Relaxed structures: Fm-3m VH2(111) on Pm-3m NiAl(111)

13 cells of VH2(111) on 7 of NiAl(111), with [13-4] along [2-31]; the film is strained by +0.3% and +0.3% in the plane and −0.2% along its normal. The learned potential PET-MAD placed the film on the substrate, for up to three pairs of terminations. DFT then relaxed up to 6 Å on each side of the interface, with the rest of the substrate held and the rest of the film rigid, and the same atoms of each slab alone.

The interface (49 Al, 104 H, 49 Ni and 52 V atoms), relaxed in r2SCAN+rVV10:
254
Lattice="-2.0204 10.4982 0 -8.0815 -6.9988 0 0 0 33.6" pbc="T T F"
Al -8.085 -2.334 6.63
Al -4.045 -2.334 6.63
Al -6.065 1.165 6.63
Al -2.024 1.165 6.63
Al -8.085 4.665 6.63
Al -4.045 4.665 6.63
Al -2.024 8.164 6.63
Ni -6.063 -3.5 7.439
Ni -8.083 -0.001 7.439
Ni -4.043 -0.001 7.439
Ni -0.002 -0.001 7.439
Ni -6.063 3.498 7.439
Ni -2.022 3.498 7.439
Ni -4.043 6.998 7.439
Al -8.085 -4.668 8.13
Al -6.065 -1.168 8.13
Al -2.024 -1.168 8.13
Al -8.085 2.331 8.13
Al -4.044 2.331 8.13
Al -6.065 5.831 8.13
Al -2.024 5.831 8.13
Ni -8.085 -2.335 9.065
Ni -4.045 -2.335 9.065
Ni -6.065 1.164 9.065
Ni -2.024 1.164 9.065
Ni -8.085 4.664 9.065
Ni -4.045 4.664 9.065
Ni -2.024 8.163 9.065
Al -6.063 -3.501 9.861
Al -8.083 -0.001 9.861
Al -4.042 -0.001 9.861
Al -0.002 -0.001 9.861
Al -6.063 3.498 9.861
Al -2.022 3.498 9.861
Al -4.042 6.997 9.861
Ni -8.083 -4.667 10.674
Ni -6.063 -1.168 10.674
Ni -2.022 -1.168 10.674
Ni -8.083 2.331 10.674
Ni -4.043 2.331 10.674
Ni -6.063 5.831 10.674
Ni -2.022 5.831 10.674
Al -8.084 -2.334 11.511
Al -4.043 -2.334 11.511
Al -6.063 1.165 11.511
Al -2.023 1.165 11.511
Al -8.084 4.664 11.511
Al -4.043 4.664 11.511
Al -2.023 8.164 11.511
Ni -8.08 -6.989 12.342
Ni -6.037 -3.506 12.344
Ni -8.087 0.001 12.342
Ni -4.037 0.002 12.291
Ni -4.036 6.989 12.329
Ni -6.066 3.485 12.354
Ni -2.005 3.502 12.359
Al -6.066 -1.171 13.138
Al -2.017 -1.167 13.136
Al -8.093 2.33 13.148
Al -8.071 -4.655 13.152
Al -4.032 2.34 13.154
Al -6.044 5.813 13.159
Al -2.018 5.823 13.183
Ni -8.064 -2.329 14.023
Ni -4.031 -2.348 13.959
Ni -6.084 1.173 13.961
Ni -1.997 1.182 13.981
Ni -4.027 4.636 14.049
Ni -8.076 4.657 13.964
Ni -2.028 8.181 13.996
Al -4.04 0.01 14.678
Al -4.023 6.97 14.745
Al -6.045 -3.488 14.773
Al -8.103 -0.006 14.777
Al -0.019 -0.012 14.782
Al -6.04 3.485 14.79
Al -2.005 3.513 14.822
Ni -8.055 -4.668 15.612
Ni -2.081 -1.199 15.586
Ni -6.041 -1.123 15.58
Ni -8.09 2.32 15.615
Ni -4.013 2.313 15.629
Ni -6.044 5.812 15.641
Ni -2.017 5.828 15.73
Al -8.077 4.643 16.362
Al -4.141 -2.305 16.506
Al -2.021 1.074 16.492
Al -5.997 1.167 16.495
Al -2.153 8.152 16.531
Al -7.969 -2.19 16.572
Al -3.947 4.573 16.648
Ni -4.038 -0.014 16.963
Ni -4.226 6.98 17.045
Ni -6.057 -3.63 17.123
Ni -8.093 0.245 17.108
Ni -10.035 3.521 17.144
Ni -6.158 3.473 17.143
Ni -1.69 3.33 17.162
H -1.001 -0.407 18.404
H -2.382 2.38 18.418
H -5.442 2.643 18.433
H -6.565 5.204 18.444
H -7.58 -5.021 18.455
H -5.892 -2.715 18.473
H -8.95 -2.417 18.468
H -4.103 -0.164 18.535
H -7.189 0.084 18.471
H -8.306 2.791 18.456
H -1.879 7.303 18.54
H -4.802 7.56 18.473
H -3.664 4.956 18.595
V -2.631 -1.174 18.924
V -5.724 -0.934 18.868
V -3.985 1.604 18.969
V -8.154 4.515 19.029
V -4.391 -3.594 19.091
V -7.506 -3.354 19.14
V -1.016 1.304 19.134
V -6.938 1.8 19.111
V -8.662 -0.74 19.231
V -9.776 2.031 19.161
V -5.231 4.297 19.245
V -3.405 6.63 19.233
V -2.363 3.982 19.332
H -4.248 -1.852 19.579
H -2.591 0.555 19.616
H -5.521 0.777 19.598
H -5.994 -4.293 19.705
H -7.207 -1.661 19.68
H -3.893 3.219 19.749
H -6.794 3.511 19.734
H -9.7 3.786 19.72
H -3.296 8.372 19.697
H -8.439 1.012 19.762
H -0.934 2.965 19.798
H -2.1 5.632 19.827
H -5.02 5.978 19.765
H -2.724 -1.151 20.785
H -5.664 -0.899 20.757
H -3.977 1.503 20.819
H -4.433 -3.569 20.893
H -7.383 -3.32 20.942
H -1.02 1.251 20.929
H -6.911 1.795 20.91
H -8.164 4.501 20.895
H -8.611 -0.633 21.01
H -5.213 4.225 21.019
H -3.504 6.67 21.02
H -1.783 9.067 20.956
H -2.269 3.94 21.091
V -4.273 -1.866 21.435
V -5.516 0.787 21.448
V -5.981 -4.301 21.511
V -7.194 -1.615 21.513
V -2.58 0.53 21.465
V -6.772 3.508 21.521
V -9.709 3.777 21.512
V -3.358 8.38 21.527
V -8.462 1.079 21.55
V -0.852 2.95 21.574
V -3.832 3.192 21.558
V -2.099 5.664 21.605
V -5.061 5.948 21.564
H -7.523 -5.03 22.115
H -5.798 -2.595 22.099
H -8.752 -2.331 22.132
H -1.178 -0.421 22.108
H -4.125 -0.183 22.078
H -7.048 0.089 22.107
H -2.418 2.209 22.119
H -5.392 2.476 22.109
H -8.318 2.789 22.113
H -3.673 4.925 22.136
H -6.619 5.212 22.117
H -1.952 7.391 22.128
H -4.918 7.668 22.107
H -5.988 -4.298 23.336
H -4.279 -1.875 23.336
H -7.232 -1.606 23.336
H -2.569 0.547 23.336
H -5.522 0.817 23.336
H -8.475 1.086 23.336
H -0.86 2.97 23.336
H -3.812 3.239 23.336
H -6.765 3.509 23.336
H -9.718 3.778 23.336
H -2.103 5.662 23.336
H -5.056 5.931 23.336
H -3.346 8.354 23.336
V -7.543 -5.014 23.922
V -5.833 -2.592 23.922
V -8.786 -2.323 23.922
V -1.171 -0.438 23.922
V -4.123 -0.169 23.922
V -7.076 0.1 23.922
V -2.414 2.254 23.922
V -5.367 2.523 23.922
V -8.32 2.792 23.922
V -3.657 4.945 23.922
V -6.61 5.215 23.922
V -1.948 7.368 23.922
V -4.901 7.637 23.922
H -4.434 -3.58 24.527
H -7.386 -3.311 24.527
H -2.724 -1.157 24.527
H -5.677 -0.888 24.527
H -8.63 -0.619 24.527
H -1.014 1.265 24.527
H -3.967 1.535 24.527
H -6.92 1.804 24.527
H -2.258 3.957 24.527
H -5.21 4.227 24.527
H -8.163 4.496 24.527
H -3.501 6.649 24.527
H -1.791 9.072 24.527
H -7.541 -5.022 25.746
H -5.831 -2.6 25.746
H -8.784 -2.33 25.746
H -1.169 -0.446 25.746
H -4.122 -0.177 25.746
H -7.075 0.092 25.746
H -2.412 2.246 25.746
H -5.365 2.515 25.746
H -8.318 2.784 25.746
H -3.655 4.938 25.746
H -6.608 5.207 25.746
H -1.946 7.36 25.746
H -4.899 7.63 25.746
V -4.43 -3.587 26.267
V -7.383 -3.317 26.267
V -2.721 -1.164 26.267
V -5.674 -0.895 26.267
V -8.627 -0.626 26.267
V -1.011 1.259 26.267
V -3.964 1.528 26.267
V -6.917 1.797 26.267
V -2.255 3.951 26.267
V -5.207 4.22 26.267
V -8.16 4.489 26.267
V -3.498 6.642 26.267
V -1.788 9.065 26.267
H -5.986 -4.306 27.031
H -4.276 -1.883 27.031
H -7.229 -1.614 27.031
H -2.566 0.54 27.031
H -5.519 0.809 27.031
H -8.472 1.078 27.031
H -0.857 2.962 27.031
H -3.81 3.231 27.031
H -6.763 3.501 27.031
H -9.715 3.77 27.031
H -2.1 5.654 27.031
H -5.053 5.923 27.031
H -3.344 8.346 27.031

The strained slab of Fm-3m VH2(111) alone (104 H and 52 V atoms), relaxed in r2SCAN+rVV10:
156
Lattice="-2.0204 10.4982 0 -8.0815 -6.9988 0 0 0 22.4" pbc="T T F"
H -7.533 -5.04 6.84
H -5.823 -2.617 6.84
H -8.776 -2.348 6.84
H -1.161 -0.464 6.841
H -4.114 -0.195 6.84
H -7.066 0.074 6.84
H -2.404 2.228 6.84
H -5.357 2.497 6.841
H -8.31 2.766 6.84
H -3.647 4.92 6.84
H -6.6 5.189 6.84
H -1.938 7.342 6.84
H -4.891 7.612 6.841
V -4.425 -3.604 7.657
V -7.378 -3.334 7.657
V -2.716 -1.181 7.657
V -5.668 -0.912 7.657
V -8.621 -0.643 7.657
V -1.006 1.242 7.657
V -3.959 1.511 7.657
V -6.912 1.78 7.657
V -2.249 3.934 7.657
V -5.202 4.203 7.657
V -8.155 4.472 7.657
V -3.493 6.626 7.657
V -1.783 9.048 7.657
H -5.979 -4.322 8.175
H -4.269 -1.899 8.175
H -7.222 -1.63 8.175
H -2.56 0.524 8.175
H -5.513 0.793 8.175
H -8.466 1.062 8.175
H -0.85 2.947 8.175
H -3.803 3.216 8.175
H -6.756 3.485 8.175
H -9.709 3.754 8.175
H -2.094 5.638 8.175
H -5.047 5.907 8.176
H -3.337 8.33 8.175
H -4.427 -3.594 9.403
H -7.38 -3.324 9.403
H -2.718 -1.171 9.403
H -5.671 -0.902 9.403
H -8.623 -0.633 9.403
H -1.008 1.252 9.403
H -3.961 1.521 9.403
H -6.914 1.79 9.403
H -2.251 3.943 9.403
H -5.204 4.213 9.403
H -8.157 4.482 9.403
H -3.495 6.635 9.403
H -1.785 9.058 9.403
V -5.981 -4.312 9.999
V -4.272 -1.889 9.999
V -7.225 -1.62 9.999
V -2.562 0.533 9.999
V -5.515 0.802 9.999
V -8.468 1.072 9.998
V -0.852 2.956 9.998
V -3.805 3.225 9.999
V -6.758 3.494 9.999
V -9.711 3.764 9.999
V -2.096 5.648 9.999
V -5.049 5.917 9.999
V -3.339 8.34 9.999
H -7.535 -5.031 10.588
H -5.826 -2.608 10.589
H -8.779 -2.339 10.588
H -1.163 -0.455 10.588
H -4.116 -0.185 10.589
H -7.069 0.084 10.588
H -2.407 2.237 10.588
H -5.36 2.506 10.589
H -8.312 2.776 10.588
H -3.65 4.929 10.589
H -6.603 5.198 10.589
H -1.94 7.352 10.588
H -4.893 7.621 10.589
H -5.985 -4.306 11.81
H -4.276 -1.884 11.81
H -7.229 -1.614 11.81
H -2.566 0.539 11.81
H -5.519 0.808 11.81
H -8.472 1.077 11.81
H -0.857 2.962 11.81
H -3.809 3.231 11.81
H -6.762 3.5 11.81
H -9.715 3.769 11.81
H -2.1 5.653 11.81
H -5.053 5.923 11.81
H -3.343 8.345 11.81
V -7.54 -5.023 12.397
V -5.83 -2.6 12.397
V -8.783 -2.331 12.397
V -1.168 -0.447 12.397
V -4.12 -0.178 12.397
V -7.073 0.092 12.397
V -2.411 2.245 12.397
V -5.364 2.514 12.397
V -8.317 2.783 12.397
V -3.654 4.937 12.397
V -6.607 5.206 12.397
V -1.945 7.36 12.397
V -4.897 7.629 12.397
H -4.431 -3.588 13.002
H -7.383 -3.319 13.002
H -2.721 -1.166 13.002
H -5.674 -0.897 13.002
H -8.627 -0.627 13.002
H -1.011 1.257 13.002
H -3.964 1.526 13.002
H -6.917 1.795 13.002
H -2.255 3.949 13.002
H -5.207 4.218 13.002
H -8.16 4.487 13.002
H -3.498 6.641 13.002
H -1.788 9.063 13.002
H -7.538 -5.031 14.221
H -5.828 -2.608 14.221
H -8.781 -2.339 14.221
H -1.166 -0.455 14.221
H -4.119 -0.185 14.221
H -7.072 0.084 14.221
H -2.409 2.237 14.221
H -5.362 2.506 14.221
H -8.315 2.776 14.221
H -3.652 4.929 14.221
H -6.605 5.198 14.221
H -1.943 7.352 14.221
H -4.896 7.621 14.221
V -4.427 -3.595 14.742
V -7.38 -3.326 14.742
V -2.718 -1.172 14.742
V -5.671 -0.903 14.742
V -8.623 -0.634 14.742
V -1.008 1.25 14.742
V -3.961 1.519 14.742
V -6.914 1.789 14.742
V -2.251 3.942 14.742
V -5.204 4.211 14.742
V -8.157 4.48 14.742
V -3.495 6.634 14.742
V -1.785 9.057 14.742
H -5.982 -4.314 15.506
H -4.273 -1.892 15.506
H -7.226 -1.622 15.506
H -2.563 0.531 15.506
H -5.516 0.8 15.506
H -8.469 1.069 15.506
H -0.854 2.954 15.506
H -3.807 3.223 15.506
H -6.76 3.492 15.506
H -9.712 3.761 15.506
H -2.097 5.646 15.506
H -5.05 5.915 15.506
H -3.34 8.337 15.506

The interface (49 Al, 104 H, 49 Ni and 52 V atoms), relaxed in r2SCAN+rVV10:
254
Lattice="-2.0204 10.4982 0 -8.0815 -6.9988 0 0 0 33.6" pbc="T T F"
Ni -8.08 -4.667 6.634
Ni -6.06 -1.168 6.634
Ni -2.019 -1.168 6.634
Ni -8.08 2.332 6.634
Ni -4.04 2.332 6.634
Ni -6.06 5.831 6.634
Ni -2.019 5.831 6.634
Al -8.082 -2.333 7.146
Al -4.041 -2.333 7.146
Al -6.061 1.166 7.146
Al -2.02 1.166 7.146
Al -8.082 4.665 7.146
Al -4.041 4.665 7.146
Al -2.02 8.165 7.146
Ni -6.06 -3.5 7.981
Ni -8.081 0 7.981
Ni -4.04 0 7.981
Ni 0.001 0 7.981
Ni -6.06 3.499 7.981
Ni -2.02 3.499 7.981
Ni -4.04 6.999 7.981
Al -8.083 -4.667 8.89
Al -6.062 -1.167 8.89
Al -2.022 -1.167 8.89
Al -8.083 2.332 8.89
Al -4.042 2.332 8.89
Al -6.062 5.832 8.89
Al -2.022 5.832 8.89
Ni -8.084 -2.334 9.682
Ni -4.043 -2.334 9.682
Ni -6.063 1.165 9.682
Ni -2.022 1.165 9.682
Ni -8.084 4.664 9.682
Ni -4.043 4.664 9.682
Ni -2.022 8.164 9.682
Al -6.062 -3.5 10.475
Al -8.082 -0.001 10.475
Al -4.042 -0.001 10.475
Al -0.001 -0.001 10.475
Al -6.062 3.499 10.475
Al -2.021 3.499 10.475
Al -4.042 6.998 10.475
Ni -8.08 -4.666 11.326
Ni -6.06 -1.166 11.326
Ni -2.019 -1.166 11.326
Ni -8.08 2.333 11.326
Ni -4.039 2.333 11.326
Ni -6.06 5.833 11.326
Ni -2.019 5.833 11.326
Al -2.016 1.167 12.1
Al -8.059 -2.315 12.153
Al -4.035 -2.345 12.151
Al -6.081 1.178 12.152
Al -8.068 4.675 12.152
Al -4.05 4.67 12.151
Al -2.011 8.141 12.151
Ni -4.035 0.01 12.942
Ni -2.005 3.495 12.941
Ni -2.026 10.491 12.941
Ni -6.004 -3.478 13.039
Ni -8.074 -0.001 13.048
Ni -6.098 3.537 13.043
Ni -4.043 6.945 13.041
Al -8.047 -4.652 13.701
Al -2.015 -1.197 13.7
Al -4.062 2.353 13.7
Al -6.047 -1.153 13.841
Al -8.086 2.334 13.837
Al -2.005 5.823 13.84
Al -6.053 5.833 13.884
Ni -2.014 1.17 14.514
Ni -8.026 -2.336 14.636
Ni -4.005 -2.336 14.646
Ni -6.071 1.209 14.64
Ni -8.077 4.689 14.648
Ni -4.043 4.652 14.646
Ni -2.034 8.132 14.638
Al -4.059 0.006 15.388
Al -10.083 3.476 15.386
Al -1.991 3.523 15.388
Al -8.072 -0.001 15.547
Al -5.997 -3.499 15.568
Al -6.074 3.549 15.569
Al -4.061 6.955 15.569
Ni -8.115 -4.703 16.012
Ni -2.019 -1.105 16.012
Ni -3.972 2.312 16.009
Ni -6.117 -1.179 16.407
Ni -8.022 2.281 16.4
Ni -1.993 5.903 16.406
Ni -6.051 5.831 16.738
Al -2.011 1.169 16.939
Al -8.17 -2.503 17.003
Al -3.939 -2.071 17.03
Al -5.851 1.175 17.008
Al -3.855 4.456 17.029
Al -8.34 4.615 17.028
Al -2.113 8.339 17.005
H -0.572 0.215 18.397
H -3.564 0.4 18.396
H -1.907 2.898 18.394
H -6.053 5.833 18.409
H -6.839 -4.336 18.504
H -5.177 -2.079 18.545
H -4.936 3.241 18.508
H -7.72 3.555 18.548
H -3.248 5.534 18.546
H -4.372 8.102 18.507
H -8.235 -1.739 18.666
H -6.486 0.735 18.67
H -9.505 1.013 18.67
V -2.134 -0.612 18.97
V -8.076 0.002 18.972
V -0.411 1.959 18.97
V -3.496 2.165 18.969
V -5.093 -0.346 19.113
V -9.266 2.763 19.112
V -1.788 4.593 19.109
V -6.768 -2.646 19.198
V -6.436 2.46 19.203
V -2.946 7.196 19.203
V -3.847 -3.064 19.298
V -4.762 4.869 19.299
V -7.537 5.2 19.298
H -2.013 1.17 19.613
H -7.131 -6.025 19.732
H -8.395 -3.374 19.702
H -3.667 -1.302 19.731
H -6.68 -0.946 19.683
H -4.991 1.415 19.703
H -7.956 1.685 19.682
H -3.326 3.835 19.731
H -1.515 6.266 19.681
H -2.76 8.967 19.703
H -5.422 -3.635 19.808
H -6.254 4.12 19.808
H -4.473 6.519 19.807
H -2.159 -0.526 20.832
H -8.076 0.004 20.829
H -0.472 1.898 20.833
H -3.415 2.146 20.833
H -5.117 -0.262 20.909
H -9.325 2.704 20.909
H -1.707 4.573 20.905
H -6.852 -2.675 20.97
H -6.367 2.406 20.974
H -2.928 7.284 20.972
H -3.867 -2.932 21.064
H -4.644 4.828 21.064
H -7.636 5.122 21.064
V -2.015 1.172 21.427
V -7.185 -6.097 21.522
V -8.403 -3.411 21.5
V -3.704 -1.213 21.522
V -6.684 -0.967 21.506
V -4.955 1.428 21.5
V -7.933 1.693 21.502
V -3.236 3.826 21.521
V -1.531 6.28 21.5
V -2.79 8.994 21.499
V -5.451 -3.649 21.58
V -6.223 4.108 21.579
V -4.473 6.559 21.579
H -7.019 -4.391 22.117
H -5.276 -1.93 22.121
H -8.229 -1.705 22.105
H -0.648 0.194 22.103
H -3.545 0.477 22.104
H -6.52 0.726 22.105
H -9.481 0.989 22.104
H -1.851 2.844 22.104
H -4.797 3.118 22.117
H -7.8 3.396 22.12
H -3.071 5.546 22.12
H -6.056 5.839 22.134
H -4.331 8.287 22.117
H -7.147 -6.093 23.335
H -5.437 -3.67 23.335
H -8.39 -3.401 23.335
H -3.728 -1.247 23.335
H -6.68 -0.978 23.335
H -2.018 1.175 23.335
H -4.971 1.444 23.335
H -7.924 1.714 23.335
H -3.261 3.867 23.335
H -6.214 4.136 23.335
H -1.552 6.29 23.335
H -4.505 6.559 23.335
H -2.795 8.982 23.335
V -6.991 -4.387 23.922
V -5.282 -1.964 23.922
V -8.235 -1.695 23.922
V -0.619 0.19 23.922
V -3.572 0.459 23.922
V -6.525 0.728 23.922
V -9.478 0.997 23.922
V -1.863 2.881 23.922
V -4.815 3.151 23.922
V -7.768 3.42 23.922
V -3.106 5.573 23.922
V -6.059 5.842 23.922
V -4.349 8.265 23.922
H -3.882 -2.952 24.526
H -6.835 -2.683 24.526
H -2.173 -0.529 24.526
H -5.125 -0.26 24.526
H -8.078 0.009 24.526
H -0.463 1.893 24.526
H -3.416 2.162 24.526
H -6.369 2.432 24.526
H -9.322 2.701 24.526
H -1.706 4.585 24.526
H -4.659 4.854 24.526
H -7.612 5.123 24.526
H -2.95 7.277 24.526
H -6.99 -4.394 25.746
H -5.28 -1.972 25.746
H -8.233 -1.703 25.746
H -0.618 0.182 25.746
H -3.571 0.451 25.746
H -6.523 0.72 25.746
H -9.476 0.989 25.746
H -1.861 2.874 25.746
H -4.814 3.143 25.746
H -7.767 3.412 25.746
H -3.104 5.565 25.746
H -6.057 5.835 25.746
H -4.348 8.257 25.746
V -3.879 -2.959 26.267
V -6.832 -2.69 26.267
V -2.17 -0.536 26.267
V -5.122 -0.267 26.267
V -8.075 0.002 26.267
V -0.46 1.887 26.267
V -3.413 2.156 26.267
V -6.366 2.425 26.267
V -9.319 2.694 26.267
V -1.703 4.578 26.267
V -4.656 4.848 26.267
V -7.609 5.117 26.267
V -2.947 7.27 26.267
H -7.144 -6.101 27.031
H -5.434 -3.678 27.031
H -8.387 -3.409 27.031
H -3.725 -1.255 27.031
H -6.678 -0.986 27.031
H -2.015 1.167 27.031
H -4.968 1.437 27.031
H -7.921 1.706 27.031
H -3.258 3.859 27.031
H -6.211 4.128 27.031
H -1.549 6.282 27.031
H -4.502 6.551 27.031
H -2.792 8.974 27.031
